Relaxed structures from a DFT study of Mn in place of Al at the 180° domain wall on (10-10) in wurtzite AlN

They can include metastable forms and reference structures, such as a clean host or a free molecule. Learned potentials proposed many of the starting structures, and made any amorphous part.

The defect with the wall at one place (Al107MnN108, charge -1, net moment 5 μB), relaxed in r2SCAN+rVV10:
216
Lattice="9.9454 0 0 0 9.3111 0 -0.0006 1.5534 24.2525" pbc="T T T"
N 2.722 2.241 0.939
Al 4.642 2.242 0.948
N 7.694 2.242 0.938
Al 9.614 2.241 0.946
N 2.722 5.346 0.939
Al 4.642 5.346 0.948
N 7.694 5.346 0.938
Al 9.614 5.347 0.946
N 2.722 8.449 0.94
Al 4.642 8.449 0.949
N 7.694 8.449 0.939
Al 9.614 8.449 0.948
N 0.252 0.69 1.81
Al 2.139 0.69 1.806
N 5.224 0.69 1.813
Al 7.112 0.69 1.804
N 0.252 3.794 1.806
Al 2.14 3.794 1.803
N 5.224 3.794 1.811
Al 7.112 3.794 1.802
N 0.252 6.898 1.811
Al 2.139 6.898 1.806
N 5.224 6.898 1.813
Al 7.112 6.898 1.805
N 2.729 0.69 3.599
Al 4.624 0.69 3.611
N 7.702 0.691 3.597
Al 9.597 0.69 3.609
N 2.73 3.794 3.596
Al 4.623 3.794 3.609
N 7.701 3.794 3.594
Al 9.596 3.794 3.601
N 2.729 6.898 3.599
Al 4.624 6.898 3.611
N 7.702 6.897 3.597
Al 9.597 6.898 3.609
N 0.243 2.246 4.483
Al 2.141 2.243 4.497
N 5.215 2.243 4.492
Al 7.113 2.243 4.496
N 0.243 5.342 4.483
Al 2.141 5.345 4.497
N 5.215 5.345 4.492
Al 7.113 5.345 4.496
N 0.243 8.45 4.488
Al 2.141 8.45 4.501
N 5.215 8.45 4.494
Al 7.115 8.45 4.499
N 2.73 2.244 6.281
Al 4.626 2.243 6.293
N 7.699 2.246 6.279
Al 9.597 2.248 6.282
N 2.73 5.344 6.281
Al 4.626 5.345 6.293
N 7.699 5.342 6.279
Al 9.597 5.34 6.282
N 2.728 8.45 6.286
Al 4.625 8.45 6.296
N 7.703 8.45 6.282
Al 9.603 8.45 6.293
N 0.24 0.706 7.152
Al 2.134 0.693 7.189
N 5.218 0.693 7.175
Al 7.116 0.692 7.184
N 0.242 3.794 7.174
Al 2.14 3.794 7.186
N 5.215 3.794 7.182
Al 7.112 3.794 7.187
N 0.24 6.882 7.152
Al 2.134 6.895 7.189
N 5.218 6.896 7.175
Al 7.116 6.897 7.184
N 2.741 0.705 8.965
Al 4.627 0.695 8.977
N 7.698 0.692 8.965
Al 9.605 0.687 8.965
N 2.729 3.794 8.971
Al 4.627 3.794 8.985
N 7.702 3.794 8.971
Al 9.602 3.794 8.98
N 2.741 6.884 8.965
Al 4.627 6.893 8.977
N 7.698 6.896 8.965
Al 9.605 6.902 8.965
N 0.3 8.45 9.708
N 0.24 2.244 9.864
Al 2.135 2.241 9.87
N 5.22 2.244 9.873
Al 7.115 2.239 9.87
N 0.24 5.345 9.864
Al 2.135 5.348 9.87
N 5.22 5.344 9.873
Al 7.115 5.35 9.87
Al 2.144 8.45 9.857
N 5.194 8.45 9.852
Al 7.095 8.45 9.866
Al 4.621 2.248 11.676
N 7.7 2.244 11.66
Al 9.595 2.241 11.678
N 2.743 2.252 11.655
N 2.743 5.337 11.655
Al 4.621 5.341 11.676
N 7.7 5.346 11.66
Al 9.595 5.348 11.678
Mn 9.588 8.45 11.664
N 2.743 8.45 11.661
Al 4.641 8.45 11.676
N 7.536 8.45 11.656
N 0.22 3.795 12.534
Al 2.135 3.795 12.523
N 5.213 3.795 12.544
Al 7.132 3.795 12.529
Al 2.15 6.891 12.539
Al 7.106 6.898 12.529
Al 2.15 10.009 12.539
Al 7.106 10.002 12.529
N 0.279 0.811 12.611
N 0.279 6.778 12.611
N 5.178 6.882 12.557
N 5.178 10.018 12.557
Al 0.327 3.795 14.409
N 2.251 3.795 14.412
Al 5.314 3.795 14.417
N 7.234 3.795 14.416
Al 0.355 6.885 14.433
N 2.284 6.903 14.438
Al 5.298 6.895 14.422
N 7.219 6.895 14.418
Al 0.355 10.016 14.432
N 2.284 9.998 14.438
Al 5.298 10.006 14.422
N 7.22 10.006 14.418
Al 2.84 2.247 15.276
Al 7.816 2.241 15.274
N 4.729 2.251 15.301
N 9.7 2.252 15.316
Al 2.84 5.343 15.276
N 4.729 5.339 15.301
Al 7.816 5.349 15.274
N 9.7 5.338 15.316
Al 2.851 8.45 15.287
N 4.737 8.45 15.303
Al 7.818 8.45 15.261
N 9.707 8.45 15.3
Al 0.356 2.248 17.089
N 2.252 2.246 17.088
Al 5.329 2.245 17.082
N 7.223 2.244 17.084
Al 0.356 5.342 17.089
N 2.252 5.344 17.088
Al 5.329 5.345 17.082
N 7.223 5.346 17.084
Al 0.356 8.45 17.082
N 2.252 8.45 17.093
Al 5.335 8.45 17.082
N 7.229 8.45 17.079
Al 2.84 3.795 17.973
N 4.738 3.795 17.983
Al 7.812 3.795 17.969
N 9.709 3.795 17.991
Al 2.839 6.898 17.97
N 4.739 6.898 17.979
Al 7.814 6.899 17.965
N 9.711 6.898 17.983
Al 2.839 10.003 17.969
N 4.739 10.003 17.979
Al 7.814 10.002 17.965
N 9.711 10.003 17.983
Al 0.352 3.795 19.772
N 2.251 3.795 19.773
Al 5.325 3.795 19.768
N 7.223 3.795 19.77
Al 0.353 6.899 19.767
N 2.252 6.898 19.771
Al 5.325 6.899 19.765
N 7.224 6.899 19.767
Al 0.353 10.003 19.767
N 2.251 10.003 19.771
Al 5.325 10.003 19.765
N 7.224 10.002 19.767
Al 2.842 2.243 20.655
N 4.737 2.243 20.665
Al 7.815 2.243 20.652
N 9.71 2.242 20.667
Al 2.842 5.347 20.655
N 4.737 5.348 20.665
Al 7.815 5.348 20.652
N 9.71 5.348 20.667
Al 2.842 8.451 20.653
N 4.737 8.451 20.663
Al 7.815 8.451 20.651
N 9.71 8.451 20.665
N 7.214 2.243 22.449
N 7.214 5.347 22.449
N 2.241 8.451 22.45
N 7.214 8.451 22.448
Al 0.354 2.243 22.46
N 2.241 2.243 22.451
Al 5.326 2.243 22.459
Al 0.353 5.348 22.46
N 2.241 5.347 22.451
Al 5.326 5.347 22.459
Al 0.354 8.451 22.459
Al 5.326 8.451 22.458
Al 2.824 3.795 23.316
N 4.744 3.795 23.323
Al 7.796 3.795 23.314
N 9.716 3.795 23.322
Al 2.824 6.899 23.316
N 4.744 6.899 23.323
Al 7.796 6.899 23.314
N 9.716 6.9 23.322
Al 2.824 10.002 23.316
N 4.744 10.002 23.323
Al 7.796 10.002 23.315
N 9.716 10.002 23.323

The defect with the wall at one place (Al107MnN108, charge -1, net moment 5 μB), relaxed in r2SCAN+rVV10:
216
Lattice="9.9454 0 0 0 9.3111 0 -0.0006 1.5534 24.2525" pbc="T T T"
N 2.722 2.241 0.939
Al 4.641 2.242 0.947
N 7.694 2.241 0.938
Al 9.614 2.241 0.946
N 2.722 5.346 0.939
Al 4.641 5.346 0.947
N 7.694 5.346 0.938
Al 9.614 5.347 0.946
N 2.722 8.449 0.94
Al 4.641 8.449 0.948
N 7.694 8.449 0.939
Al 9.614 8.449 0.948
N 0.252 0.69 1.811
Al 2.14 0.69 1.806
N 5.224 0.69 1.812
Al 7.112 0.69 1.805
N 0.252 3.794 1.806
Al 2.14 3.794 1.803
N 5.224 3.794 1.81
Al 7.112 3.794 1.803
N 0.252 6.897 1.811
Al 2.14 6.898 1.806
N 5.224 6.898 1.813
Al 7.112 6.898 1.805
N 2.731 0.69 3.599
Al 4.626 0.69 3.611
N 7.703 0.691 3.598
Al 9.599 0.69 3.609
N 2.731 3.794 3.596
Al 4.625 3.794 3.609
N 7.703 3.794 3.595
Al 9.598 3.794 3.602
N 2.731 6.898 3.599
Al 4.626 6.898 3.611
N 7.703 6.897 3.598
Al 9.599 6.898 3.61
N 0.245 2.246 4.484
Al 2.144 2.243 4.498
N 5.218 2.243 4.492
Al 7.116 2.243 4.497
N 0.245 5.342 4.484
Al 2.144 5.345 4.498
N 5.218 5.345 4.492
Al 7.116 5.345 4.497
N 0.245 8.45 4.489
Al 2.143 8.45 4.501
N 5.218 8.45 4.494
Al 7.117 8.45 4.5
N 2.734 2.244 6.281
Al 4.63 2.243 6.293
N 7.703 2.246 6.281
Al 9.601 2.248 6.284
N 2.734 5.344 6.281
Al 4.63 5.345 6.293
N 7.703 5.342 6.281
Al 9.601 5.34 6.284
N 2.732 8.45 6.287
Al 4.629 8.45 6.296
N 7.707 8.45 6.283
Al 9.607 8.45 6.294
N 0.245 0.706 7.154
Al 2.139 0.693 7.19
N 5.223 0.693 7.175
Al 7.121 0.691 7.187
N 0.247 3.794 7.176
Al 2.145 3.794 7.188
N 5.22 3.794 7.182
Al 7.118 3.794 7.19
N 0.245 6.882 7.154
Al 2.139 6.895 7.19
N 5.223 6.896 7.175
Al 7.121 6.897 7.187
N 2.747 0.704 8.966
Al 4.632 0.696 8.976
N 7.705 0.692 8.968
Al 9.61 0.687 8.967
N 2.736 3.794 8.971
Al 4.633 3.794 8.983
N 7.709 3.794 8.973
Al 9.607 3.794 8.982
N 2.747 6.884 8.966
Al 4.632 6.893 8.976
N 7.705 6.897 8.968
Al 9.61 6.902 8.967
N 0.306 8.45 9.714
N 5.2 8.45 9.85
N 0.247 2.244 9.867
Al 2.144 2.241 9.876
N 5.228 2.244 9.872
Al 7.125 2.239 9.877
N 0.247 5.345 9.867
Al 2.144 5.347 9.876
N 5.228 5.344 9.872
Al 7.125 5.35 9.877
Al 2.152 8.45 9.864
Al 7.103 8.45 9.873
Al 4.632 2.248 11.669
N 7.703 2.243 11.667
Al 9.61 2.239 11.678
N 2.745 2.252 11.659
N 2.745 5.337 11.659
Al 4.632 5.341 11.669
N 7.703 5.346 11.667
Al 9.61 5.35 11.678
N 2.747 8.45 11.665
Al 4.658 8.45 11.669
N 7.533 8.45 11.666
Mn 9.596 8.45 11.661
N 0.302 0.81 12.642
N 0.24 3.795 12.562
Al 2.129 3.795 12.551
N 5.224 3.795 12.569
Al 7.12 3.795 12.556
N 0.302 6.779 12.643
Al 2.147 6.891 12.562
N 5.197 6.88 12.578
Al 7.097 6.898 12.557
Al 2.147 10.009 12.562
N 5.197 10.02 12.578
Al 7.097 10.002 12.557
N 2.732 3.795 14.356
Al 4.623 3.795 14.361
N 7.712 3.795 14.356
Al 9.603 3.795 14.36
N 2.747 6.898 14.374
Al 4.625 6.895 14.369
N 7.708 6.894 14.359
Al 9.604 6.888 14.364
N 2.747 10.002 14.374
Al 4.625 10.005 14.369
N 7.708 10.006 14.359
Al 9.604 10.013 14.364
Al 2.141 2.242 15.22
N 5.21 2.248 15.237
Al 7.131 2.244 15.219
Al 2.141 5.348 15.22
N 5.21 5.342 15.237
Al 7.131 5.345 15.219
N 0.229 8.45 15.242
Al 2.148 8.45 15.219
N 5.215 8.45 15.233
Al 7.135 8.45 15.214
N 0.224 2.254 15.262
N 0.224 5.336 15.262
Al 0.334 2.247 17.118
N 2.255 2.244 17.111
Al 5.307 2.244 17.104
N 7.227 2.244 17.109
Al 0.334 5.343 17.118
N 2.255 5.346 17.111
Al 5.307 5.346 17.104
N 7.227 5.346 17.109
Al 0.333 8.45 17.107
N 2.252 8.45 17.11
Al 5.311 8.45 17.101
N 7.23 8.45 17.106
Al 2.838 3.795 17.963
N 4.725 3.795 17.983
Al 7.81 3.795 17.964
N 9.695 3.795 17.997
Al 2.837 6.899 17.96
N 4.726 6.899 17.979
Al 7.811 6.899 17.961
N 9.697 6.899 17.987
Al 2.837 10.002 17.96
N 4.726 10.002 17.979
Al 7.811 10.002 17.96
N 9.697 10.002 17.987
Al 0.351 3.795 19.778
N 2.247 3.795 19.771
Al 5.322 3.795 19.77
N 7.218 3.795 19.77
Al 0.351 6.899 19.772
N 2.247 6.899 19.769
Al 5.322 6.899 19.767
N 7.219 6.899 19.768
Al 0.35 10.002 19.772
N 2.247 10.002 19.768
Al 5.323 10.002 19.767
N 7.218 10.002 19.767
Al 7.809 8.451 20.65
Al 2.837 2.243 20.651
N 4.733 2.243 20.663
Al 7.809 2.243 20.651
N 9.705 2.242 20.667
Al 2.837 5.348 20.651
N 4.733 5.348 20.663
Al 7.809 5.348 20.651
N 9.705 5.348 20.667
Al 2.837 8.451 20.65
N 4.733 8.451 20.662
N 9.705 8.451 20.665
N 2.239 2.243 22.45
N 7.211 2.243 22.449
N 7.211 5.347 22.449
N 2.239 8.451 22.449
N 7.211 8.451 22.448
Al 0.351 2.243 22.46
Al 5.324 2.243 22.458
Al 0.351 5.348 22.461
N 2.239 5.347 22.45
Al 5.324 5.347 22.458
Al 0.351 8.451 22.459
Al 5.324 8.451 22.458
Al 2.822 3.795 23.315
N 4.742 3.795 23.321
Al 7.794 3.795 23.314
N 9.714 3.795 23.322
Al 2.822 6.899 23.315
N 4.742 6.899 23.322
Al 7.794 6.899 23.314
N 9.714 6.9 23.322
Al 2.822 10.002 23.315
N 4.742 10.002 23.322
Al 7.794 10.002 23.315
N 9.714 10.002 23.323
